Relaxed surfaces of Ir2BIn (P-62m)

Miller indices refer to the conventional cell with roughly a = 5.6 Å, c = 13.2 Å. A slab's termination, or an adsorbate's site, needn't be the most stable one. Unless it was free, the lattice is the bulk crystal's, which may come from another functional.

A (0001) slab (6 B, 6 In and 12 Ir atoms), relaxed in r2SCAN with the first 12 atoms held:
24
Lattice="5.6129 0 0 -2.8065 4.8609 0 0 0 26.0144" pbc="T T F"
In 0 0 10.509
Ir 2.697 0 10.808
Ir -1.349 2.336 10.808
Ir 1.458 2.525 10.808
B 2.806 1.62 12.241
B 0 3.241 12.241
Ir 2.697 0 13.675
Ir -1.349 2.336 13.675
Ir 1.458 2.525 13.675
In 0 0 13.974
B 2.806 1.62 15.222
B 0 3.241 15.222
In 0 0 7.201
Ir 2.675 0 7.965
Ir -1.337 2.317 7.965
Ir 1.469 2.544 7.965
B 2.806 1.62 9.222
B 0 3.241 9.222
Ir 3.004 0 16.518
Ir 1.304 2.259 16.518
Ir -1.502 2.602 16.518
In 0 0 17.229
In 2.806 1.62 18.871
In 0 3.241 18.871

A (0001) slab (6 B, 6 In and 12 Ir atoms), relaxed in r2SCAN with the first 12 atoms held:
24
Lattice="5.6129 0 0 -2.8065 4.8609 0 0 0 26.0144" pbc="T T F"
In 0 0 5.951
Ir 2.675 0 6.715
Ir -1.337 2.317 6.715
Ir 1.469 2.544 6.715
B 2.806 1.62 7.972
B 0 3.241 7.972
In 0 0 9.259
Ir 2.697 0 9.558
Ir -1.349 2.336 9.558
Ir 1.458 2.525 9.558
B 2.806 1.62 10.991
B 0 3.241 10.991
Ir 2.885 0 12.412
Ir 1.364 2.362 12.412
Ir -1.443 2.499 12.412
In 0 0 12.845
B 2.806 1.62 13.971
B 0 3.241 13.971
Ir 3.049 0 15.262
Ir 1.282 2.221 15.262
Ir -1.524 2.64 15.262
In 0 0 16.054
In 2.806 1.62 17.612
In 0 3.241 17.612

A (0001) slab (6 B, 6 In and 12 Ir atoms), relaxed in r2SCAN with the first 12 atoms held:
24
Lattice="5.6129 0 0 -2.8065 4.8609 0 0 0 26.0144" pbc="T T F"
In 2.806 1.62 5.894
In 0 3.241 5.894
In 0 0 7.536
Ir 3.004 0 8.246
Ir 1.304 2.259 8.246
Ir -1.502 2.602 8.246
B 2.806 1.62 9.543
B 0 3.241 9.543
In 0 0 10.791
Ir 2.697 0 11.09
Ir -1.349 2.336 11.09
Ir 1.458 2.525 11.09
B 2.806 1.62 12.533
B 0 3.241 12.533
Ir 2.665 0 13.952
Ir -1.332 2.308 13.952
Ir 1.474 2.553 13.952
In 0 0 14.195
B 2.806 1.62 15.54
B 0 3.241 15.54
Ir 2.678 0 16.794
Ir -1.339 2.319 16.794
Ir 1.468 2.542 16.794
In 0 0 17.537

A (0001) slab with H added as an adsorbate (18 B, 1 H, 18 In and 36 Ir atoms), relaxed in r2SCAN with the first 36 atoms held:
73
Lattice="0 9.7219 0 -8.4194 4.8609 0 0 0 26.0144" pbc="T T F"
In -2.806 1.62 5.894
In -5.613 3.241 5.894
In 0 3.241 5.894
In -5.613 6.481 5.894
In 0 6.481 5.894
In -2.806 8.102 5.894
In 0 0 7.536
In -2.806 4.861 7.536
In -5.613 9.722 7.536
Ir -1.502 2.602 8.246
Ir -5.415 4.861 8.246
Ir -7.115 7.12 8.246
Ir -1.502 7.12 8.246
Ir -4.308 7.462 8.246
Ir -8.222 9.722 8.246
Ir -2.609 9.722 8.246
Ir -4.308 11.981 8.246
Ir -7.115 12.323 8.246
B -2.806 1.62 9.543
B -5.613 3.241 9.543
B 0 3.241 9.543
B -5.613 6.481 9.543
B 0 6.481 9.543
B -2.806 8.102 9.543
In 0 0 10.791
In -2.806 4.861 10.791
In -5.613 9.722 10.791
Ir -1.349 2.336 11.09
Ir -4.155 2.525 11.09
Ir -5.722 4.861 11.09
Ir -0.109 4.861 11.09
Ir -4.155 7.197 11.09
Ir -6.961 7.386 11.09
Ir -1.349 7.386 11.09
Ir -2.916 9.722 11.09
Ir -6.961 12.058 11.09
B -2.809 1.621 12.534
B -0.005 3.241 12.532
B -5.608 6.482 12.532
B 0 6.477 12.533
B -2.806 8.102 12.534
B -5.612 12.96 12.534
Ir -4.138 2.556 13.946
Ir -0.139 4.862 13.941
Ir -4.143 7.167 13.94
Ir -1.332 2.306 13.958
Ir -5.761 4.861 13.962
Ir -6.949 7.421 13.954
Ir -1.335 7.411 13.95
Ir -2.95 9.722 13.951
Ir -6.945 12.031 13.955
In -2.805 4.863 14.198
In -5.613 9.721 14.226
In -0.002 9.72 14.213
B -2.805 1.619 15.544
B -5.62 3.253 15.55
B -5.635 6.478 15.521
B -8.414 8.063 15.549
B -2.791 8.106 15.536
B -8.41 11.34 15.536
Ir -1.323 2.291 16.803
Ir -4.14 2.569 16.787
Ir -0.085 4.842 16.769
Ir -5.792 4.899 16.832
Ir -4.126 7.155 16.752
Ir -1.361 7.337 16.792
Ir -6.865 7.479 16.837
Ir -2.95 9.724 16.796
Ir -6.961 12.061 16.799
In -2.762 4.85 17.523
In -0.117 9.621 17.552
In -5.595 9.797 17.578
H -6.452 6.25 17.994

A (0001) slab with H added as an adsorbate (18 B, 1 H, 18 In and 36 Ir atoms), relaxed in r2SCAN with the first 36 atoms held:
73
Lattice="0 9.7219 0 -8.4194 4.8609 0 0 0 26.0144" pbc="T T F"
In -2.806 1.62 5.894
In -5.613 3.241 5.894
In 0 3.241 5.894
In -5.613 6.481 5.894
In 0 6.481 5.894
In -2.806 8.102 5.894
In 0 0 7.536
In -2.806 4.861 7.536
In -5.613 9.722 7.536
Ir -1.502 2.602 8.246
Ir -5.415 4.861 8.246
Ir -7.115 7.12 8.246
Ir -1.502 7.12 8.246
Ir -4.308 7.462 8.246
Ir -8.222 9.722 8.246
Ir -2.609 9.722 8.246
Ir -4.308 11.981 8.246
Ir -7.115 12.323 8.246
B -2.806 1.62 9.543
B -5.613 3.241 9.543
B 0 3.241 9.543
B -5.613 6.481 9.543
B 0 6.481 9.543
B -2.806 8.102 9.543
In 0 0 10.791
In -2.806 4.861 10.791
In -5.613 9.722 10.791
Ir -1.349 2.336 11.09
Ir -4.155 2.525 11.09
Ir -5.722 4.861 11.09
Ir -0.109 4.861 11.09
Ir -4.155 7.197 11.09
Ir -6.961 7.386 11.09
Ir -1.349 7.386 11.09
Ir -2.916 9.722 11.09
Ir -6.961 12.058 11.09
B -2.806 1.62 12.53
B -5.613 6.481 12.534
B 0 6.481 12.535
B -8.414 8.107 12.532
B -2.805 8.095 12.532
B -5.62 12.964 12.532
Ir -5.752 4.861 13.95
Ir -4.14 7.171 13.95
Ir -6.947 7.412 13.95
Ir -1.327 2.305 13.951
Ir -4.139 2.559 13.951
Ir -0.142 4.861 13.954
Ir -1.332 7.415 13.954
Ir -2.954 9.719 13.951
Ir -6.945 12.029 13.954
In -8.418 4.86 14.207
In -2.806 4.863 14.207
In -5.615 9.721 14.207
B -2.806 1.62 15.487
B -0.011 3.243 15.549
B -5.613 6.481 15.539
B 0 6.481 15.545
B -2.799 8.11 15.549
B -5.609 12.952 15.549
Ir -1.335 2.235 16.805
Ir -4.074 2.587 16.805
Ir -5.691 4.857 16.788
Ir -0.145 4.86 16.797
Ir -4.167 7.226 16.788
Ir -6.98 7.361 16.788
Ir -1.331 7.417 16.797
Ir -3.009 9.761 16.805
Ir -6.943 12.027 16.797
In -8.339 4.822 17.544
In -2.812 4.95 17.544
In -5.687 9.672 17.544
H -2.806 1.62 17.913

A (0001) slab with H added as an adsorbate (18 B, 1 H, 18 In and 36 Ir atoms), relaxed in r2SCAN with the first 36 atoms held:
73
Lattice="0 9.7219 0 -8.4194 4.8609 0 0 0 26.0144" pbc="T T F"
In -2.806 1.62 5.894
In -5.613 3.241 5.894
In 0 3.241 5.894
In -5.613 6.481 5.894
In 0 6.481 5.894
In -2.806 8.102 5.894
In 0 0 7.536
In -2.806 4.861 7.536
In -5.613 9.722 7.536
Ir -1.502 2.602 8.246
Ir -5.415 4.861 8.246
Ir -7.115 7.12 8.246
Ir -1.502 7.12 8.246
Ir -4.308 7.462 8.246
Ir -8.222 9.722 8.246
Ir -2.609 9.722 8.246
Ir -4.308 11.981 8.246
Ir -7.115 12.323 8.246
B -2.806 1.62 9.543
B -5.613 3.241 9.543
B 0 3.241 9.543
B -5.613 6.481 9.543
B 0 6.481 9.543
B -2.806 8.102 9.543
In 0 0 10.791
In -2.806 4.861 10.791
In -5.613 9.722 10.791
Ir -1.349 2.336 11.09
Ir -4.155 2.525 11.09
Ir -5.722 4.861 11.09
Ir -0.109 4.861 11.09
Ir -4.155 7.197 11.09
Ir -6.961 7.386 11.09
Ir -1.349 7.386 11.09
Ir -2.916 9.722 11.09
Ir -6.961 12.058 11.09
B -2.803 1.624 12.534
B -5.612 3.245 12.534
B -0.001 3.242 12.535
B -5.612 6.481 12.535
B -0.002 6.474 12.533
B -2.812 8.096 12.533
Ir -4.139 2.553 13.948
Ir -1.33 7.419 13.943
Ir -2.953 9.722 13.947
Ir -6.943 12.026 13.947
Ir -1.331 2.307 13.954
Ir -5.756 4.862 13.954
Ir -0.149 4.861 13.951
Ir -4.135 7.162 13.951
Ir -6.945 7.415 13.974
In 0.001 0.001 14.179
In -2.808 4.858 14.219
In -5.617 9.715 14.208
B -2.796 8.111 15.527
B -2.818 11.332 15.536
B -8.417 11.356 15.527
B -5.616 12.947 15.536
B -5.65 6.497 15.551
B -8.387 8.078 15.551
Ir -1.345 2.31 16.782
Ir -4.141 2.55 16.791
Ir -5.747 4.851 16.782
Ir -0.157 4.875 16.768
Ir -4.119 7.163 16.768
Ir -1.339 7.403 16.783
Ir -2.932 9.718 16.798
Ir -6.956 12.042 16.798
Ir -6.908 7.479 16.869
In -2.807 4.86 17.53
In -0.014 9.697 17.499
In -5.581 9.776 17.54
H -6.988 7.34 18.47

A (0001) slab with S added as an adsorbate (18 B, 18 In, 36 Ir and 1 S atoms), relaxed in r2SCAN with the first 36 atoms held:
73
Lattice="0 9.7219 0 -8.4194 4.8609 0 0 0 26.0144" pbc="T T F"
In -2.806 1.62 5.894
In -5.613 3.241 5.894
In 0 3.241 5.894
In -5.613 6.481 5.894
In 0 6.481 5.894
In -2.806 8.102 5.894
In 0 0 7.536
In -2.806 4.861 7.536
In -5.613 9.722 7.536
Ir -1.502 2.602 8.246
Ir -5.415 4.861 8.246
Ir -7.115 7.12 8.246
Ir -1.502 7.12 8.246
Ir -4.308 7.462 8.246
Ir -8.222 9.722 8.246
Ir -2.609 9.722 8.246
Ir -4.308 11.981 8.246
Ir -7.115 12.323 8.246
B -2.806 1.62 9.543
B -5.613 3.241 9.543
B 0 3.241 9.543
B -5.613 6.481 9.543
B 0 6.481 9.543
B -2.806 8.102 9.543
In 0 0 10.791
In -2.806 4.861 10.791
In -5.613 9.722 10.791
Ir -1.349 2.336 11.09
Ir -4.155 2.525 11.09
Ir -5.722 4.861 11.09
Ir -0.109 4.861 11.09
Ir -4.155 7.197 11.09
Ir -6.961 7.386 11.09
Ir -1.349 7.386 11.09
Ir -2.916 9.722 11.09
Ir -6.961 12.058 11.09
B -2.806 1.62 12.522
B -5.613 6.481 12.536
B 0 6.481 12.538
B -8.416 8.111 12.528
B -2.8 8.094 12.528
B -5.623 12.961 12.528
Ir -5.761 4.862 13.932
Ir -4.137 7.163 13.932
Ir -6.941 7.419 13.932
Ir -1.308 2.283 13.954
Ir -4.13 2.587 13.954
Ir -0.14 4.86 13.958
Ir -1.334 7.413 13.958
Ir -2.982 9.713 13.954
Ir -6.946 12.032 13.958
In -2.799 4.862 14.282
In -5.617 9.728 14.282
In -0.003 9.715 14.282
B -2.806 1.62 15.434
B -0.065 3.243 15.545
B -5.613 6.481 15.507
B -2.772 8.157 15.545
B -5.582 12.905 15.545
B 0 6.481 15.563
Ir -5.618 4.858 16.748
Ir -7.016 7.297 16.748
Ir -4.205 7.289 16.748
Ir -1.281 2.057 16.809
Ir -3.947 2.723 16.809
Ir -0.154 4.85 16.809
Ir -1.335 7.431 16.809
Ir -3.191 9.803 16.809
Ir -6.93 12.024 16.809
In -8.206 4.742 17.581
In -2.81 5.105 17.581
In -5.823 9.597 17.581
S -2.806 1.62 18.553

A (0001) slab with S added as an adsorbate (18 B, 18 In, 36 Ir and 1 S atoms), relaxed in r2SCAN with the first 36 atoms held:
73
Lattice="0 9.7219 0 -8.4194 4.8609 0 0 0 26.0144" pbc="T T F"
In -2.806 1.62 5.894
In -5.613 3.241 5.894
In 0 3.241 5.894
In -5.613 6.481 5.894
In 0 6.481 5.894
In -2.806 8.102 5.894
In 0 0 7.536
In -2.806 4.861 7.536
In -5.613 9.722 7.536
Ir -1.502 2.602 8.246
Ir -5.415 4.861 8.246
Ir -7.115 7.12 8.246
Ir -1.502 7.12 8.246
Ir -4.308 7.462 8.246
Ir -8.222 9.722 8.246
Ir -2.609 9.722 8.246
Ir -4.308 11.981 8.246
Ir -7.115 12.323 8.246
B -2.806 1.62 9.543
B -5.613 3.241 9.543
B 0 3.241 9.543
B -5.613 6.481 9.543
B 0 6.481 9.543
B -2.806 8.102 9.543
In 0 0 10.791
In -2.806 4.861 10.791
In -5.613 9.722 10.791
Ir -1.349 2.336 11.09
Ir -4.155 2.525 11.09
Ir -5.722 4.861 11.09
Ir -0.109 4.861 11.09
Ir -4.155 7.197 11.09
Ir -6.961 7.386 11.09
Ir -1.349 7.386 11.09
Ir -2.916 9.722 11.09
Ir -6.961 12.058 11.09
B -2.801 1.617 12.532
B -5.605 6.486 12.531
B -8.417 8.106 12.531
B -2.805 8.104 12.536
B -8.408 11.346 12.531
B -5.618 12.963 12.534
Ir -1.335 2.309 13.934
Ir -4.139 2.552 13.945
Ir -5.757 4.856 13.934
Ir -1.334 7.423 13.934
Ir -2.956 9.727 13.948
Ir -0.173 4.87 13.968
Ir -4.145 7.175 13.965
Ir -6.955 7.393 13.96
Ir -6.939 12.011 13.953
In -2.826 4.858 14.201
In -0.004 9.722 14.172
In -5.623 9.7 14.373
B -5.577 3.255 15.53
B -5.611 6.531 15.547
B -8.383 8.144 15.501
B -2.783 8.097 15.535
B -8.395 11.299 15.542
B -2.83 11.342 15.53
Ir -1.335 2.339 16.729
Ir -4.074 2.657 16.806
Ir -5.707 4.896 16.766
Ir -4.126 7.221 16.791
Ir -6.971 7.431 16.832
Ir -1.297 7.401 16.775
Ir -2.793 9.721 16.798
Ir -6.922 12.073 16.762
Ir -0.057 4.839 16.87
In -8.376 4.884 17.499
In -2.743 4.951 17.551
In -5.216 10.109 17.846
S -7.235 8.838 18.675
